Relaxed structures: Mg2C

Biaxial strain was applied to Mg2C in the (001) plane. Positive strain is tensile. The atoms and the rest of the lattice relaxed, so that the only stress is the imposed one.

Mg2C (Fm-3m), relaxed in BLYP (our DFT code):
{"group": "Fm-3m", "cell": {"a": 5.479}, "sites": [["C", "4a", 0, 0, 0], ["Mg", "8c", 0.25, 0.25, 0.25]]}

Mg2C (Fm-3m), relaxed in vdW-DF3-opt1 (Quantum ESPRESSO):
{"group": "Fm-3m", "cell": {"a": 5.416}, "sites": [["C", "4a", 0, 0, 0], ["Mg", "8c", 0.25, 0.25, 0.25]]}

Mg2C (Fm-3m), relaxed in vdW-DF-cx (SIESTA):
{"group": "Fm-3m", "cell": {"a": 5.495}, "sites": [["C", "4a", 0, 0, 0], ["Mg", "8c", 0.25, 0.25, 0.25]]}

Mg2C (Fm-3m), -1.5% biaxial strain in the (001) plane, relaxed in r2SCAN (our DFT code):
{"group": "I4/mmm", "cell": {"a": 3.777, "c": 5.422}, "sites": [["C", "2a", 0, 0, 0], ["Mg", "4d", 0, 0.5, 0.25]]}

Mg2C (Fm-3m), -1.5% biaxial strain in the (001) plane, relaxed in BLYP (our DFT code):
{"group": "I4/mmm", "cell": {"a": 3.816, "c": 5.478}, "sites": [["C", "2a", 0, 0, 0], ["Mg", "4d", 0, 0.5, 0.25]]}

Mg2C (Fm-3m), -1.5% biaxial strain in the (001) plane, relaxed in vdW-DF3-opt1 (Quantum ESPRESSO):
{"group": "I4/mmm", "cell": {"a": 3.772, "c": 5.417}, "sites": [["C", "2a", 0, 0, 0], ["Mg", "4d", 0, 0.5, 0.25]]}

Mg2C (Fm-3m), -1.5% biaxial strain in the (001) plane, relaxed in r2SCAN+D4 (our DFT code):
{"group": "I4/mmm", "cell": {"a": 3.768, "c": 5.41}, "sites": [["C", "2a", 0, 0, 0], ["Mg", "4d", 0, 0.5, 0.25]]}

Mg2C (Fm-3m), -1.5% biaxial strain in the (001) plane, relaxed in vdW-DF-cx (SIESTA):
{"group": "I4/mmm", "cell": {"a": 3.827, "c": 5.491}, "sites": [["C", "2a", 0, 0, 0], ["Mg", "4d", 0, 0.5, 0.25]]}

Mg2C (Fm-3m), +1.5% biaxial strain in the (001) plane, relaxed in r2SCAN (our DFT code):
{"group": "I4/mmm", "cell": {"a": 3.892, "c": 5.425}, "sites": [["C", "2a", 0, 0, 0], ["Mg", "4d", 0, 0.5, 0.25]]}

Mg2C (Fm-3m), +1.5% biaxial strain in the (001) plane, relaxed in PBEsol (Quantum ESPRESSO):
{"group": "I4/mmm", "cell": {"a": 3.892, "c": 5.423}, "sites": [["C", "2a", 0, 0, 0], ["Mg", "4d", 0, 0.5, 0.25]]}

Mg2C (Fm-3m), +1.5% biaxial strain in the (001) plane, relaxed in BLYP (our DFT code):
{"group": "I4/mmm", "cell": {"a": 3.932, "c": 5.482}, "sites": [["C", "2a", 0, 0, 0], ["Mg", "4d", 0, 0.5, 0.25]]}

Mg2C (Fm-3m), +1.5% biaxial strain in the (001) plane, relaxed in vdW-DF3-opt1 (Quantum ESPRESSO):
{"group": "I4/mmm", "cell": {"a": 3.887, "c": 5.416}, "sites": [["C", "2a", 0, 0, 0], ["Mg", "4d", 0, 0.5, 0.25]]}

Mg2C (Fm-3m), +1.5% biaxial strain in the (001) plane, relaxed in r2SCAN+D4 (our DFT code):
{"group": "I4/mmm", "cell": {"a": 3.883, "c": 5.412}, "sites": [["C", "2a", 0, 0, 0], ["Mg", "4d", 0, 0.5, 0.25]]}

Mg2C (Fm-3m), +1.5% biaxial strain in the (001) plane, relaxed in HSE06 (our DFT code):
{"group": "I4/mmm", "cell": {"a": 3.886, "c": 5.415}, "sites": [["C", "2a", 0, 0, 0], ["Mg", "4d", 0, 0.5, 0.25]]}

Mg2C (Fm-3m), +1.5% biaxial strain in the (001) plane, relaxed in vdW-DF-cx (SIESTA):
{"group": "I4/mmm", "cell": {"a": 3.944, "c": 5.496}, "sites": [["C", "2a", 0, 0, 0], ["Mg", "4d", 0, 0.5, 0.25]]}

Mg2C (Fm-3m), +3% biaxial strain in the (001) plane, relaxed in r2SCAN (our DFT code):
{"group": "I4/mmm", "cell": {"a": 3.949, "c": 5.428}, "sites": [["C", "2a", 0, 0, 0], ["Mg", "4d", 0, 0.5, 0.25]]}

Mg2C (Fm-3m), +3% biaxial strain in the (001) plane, relaxed in PBEsol (Quantum ESPRESSO):
{"group": "I4/mmm", "cell": {"a": 3.949, "c": 5.425}, "sites": [["C", "2a", 0, 0, 0], ["Mg", "4d", 0, 0.5, 0.25]]}

Mg2C (Fm-3m), +3% biaxial strain in the (001) plane, relaxed in BLYP (our DFT code):
{"group": "I4/mmm", "cell": {"a": 3.99, "c": 5.487}, "sites": [["C", "2a", 0, 0, 0], ["Mg", "4d", 0, 0.5, 0.25]]}

Mg2C (Fm-3m), +3% biaxial strain in the (001) plane, relaxed in vdW-DF3-opt1 (Quantum ESPRESSO):
{"group": "I4/mmm", "cell": {"a": 3.944, "c": 5.418}, "sites": [["C", "2a", 0, 0, 0], ["Mg", "4d", 0, 0.5, 0.25]]}

Mg2C (Fm-3m), +3% biaxial strain in the (001) plane, relaxed in r2SCAN+D4 (our DFT code):
{"group": "I4/mmm", "cell": {"a": 3.94, "c": 5.416}, "sites": [["C", "2a", 0, 0, 0], ["Mg", "4d", 0, 0.5, 0.25]]}

Mg2C (Fm-3m), +3% biaxial strain in the (001) plane, relaxed in HSE06 (our DFT code):
{"group": "I4/mmm", "cell": {"a": 3.943, "c": 5.418}, "sites": [["C", "2a", 0, 0, 0], ["Mg", "4d", 0, 0.5, 0.25]]}

Mg2C (Fm-3m), +3% biaxial strain in the (001) plane, relaxed in vdW-DF-cx (SIESTA):
{"group": "I4/mmm", "cell": {"a": 4.002, "c": 5.502}, "sites": [["C", "2a", 0, 0, 0], ["Mg", "4d", 0, 0.5, 0.25]]}

Mg2C (Fm-3m), +3% biaxial strain in the (001) plane, other dimensions held, relaxed in r2SCAN (our DFT code):
{"group": "I4/mmm", "cell": {"a": 3.949, "c": 5.422}, "sites": [["C", "2a", 0, 0, 0], ["Mg", "4d", 0, 0.5, 0.25]]}

Mg2C (Fm-3m), +3% biaxial strain in the (001) plane, other dimensions held, relaxed in PBEsol (Quantum ESPRESSO):
{"group": "I4/mmm", "cell": {"a": 3.949, "c": 5.423}, "sites": [["C", "2a", 0, 0, 0], ["Mg", "4d", 0, 0.5, 0.25]]}

Mg2C (Fm-3m), +3% biaxial strain in the (001) plane, other dimensions held, relaxed in BLYP (our DFT code):
{"group": "I4/mmm", "cell": {"a": 3.99, "c": 5.479}, "sites": [["C", "2a", 0, 0, 0], ["Mg", "4d", 0, 0.5, 0.25]]}

Mg2C (Fm-3m), +3% biaxial strain in the (001) plane, other dimensions held, relaxed in vdW-DF3-opt1 (Quantum ESPRESSO):
{"group": "I4/mmm", "cell": {"a": 3.944, "c": 5.416}, "sites": [["C", "2a", 0, 0, 0], ["Mg", "4d", 0, 0.5, 0.25]]}

Mg2C (Fm-3m), +3% biaxial strain in the (001) plane, other dimensions held, relaxed in r2SCAN+D4 (our DFT code):
{"group": "I4/mmm", "cell": {"a": 3.94, "c": 5.41}, "sites": [["C", "2a", 0, 0, 0], ["Mg", "4d", 0, 0.5, 0.25]]}

Mg2C (Fm-3m), +3% biaxial strain in the (001) plane, other dimensions held, relaxed in HSE06 (our DFT code):
{"group": "I4/mmm", "cell": {"a": 3.943, "c": 5.414}, "sites": [["C", "2a", 0, 0, 0], ["Mg", "4d", 0, 0.5, 0.25]]}

Mg2C (Fm-3m), +3% biaxial strain in the (001) plane, other dimensions held, relaxed in vdW-DF-cx (SIESTA):
{"group": "I4/mmm", "cell": {"a": 4.002, "c": 5.495}, "sites": [["C", "2a", 0, 0, 0], ["Mg", "4d", 0, 0.5, 0.25]]}
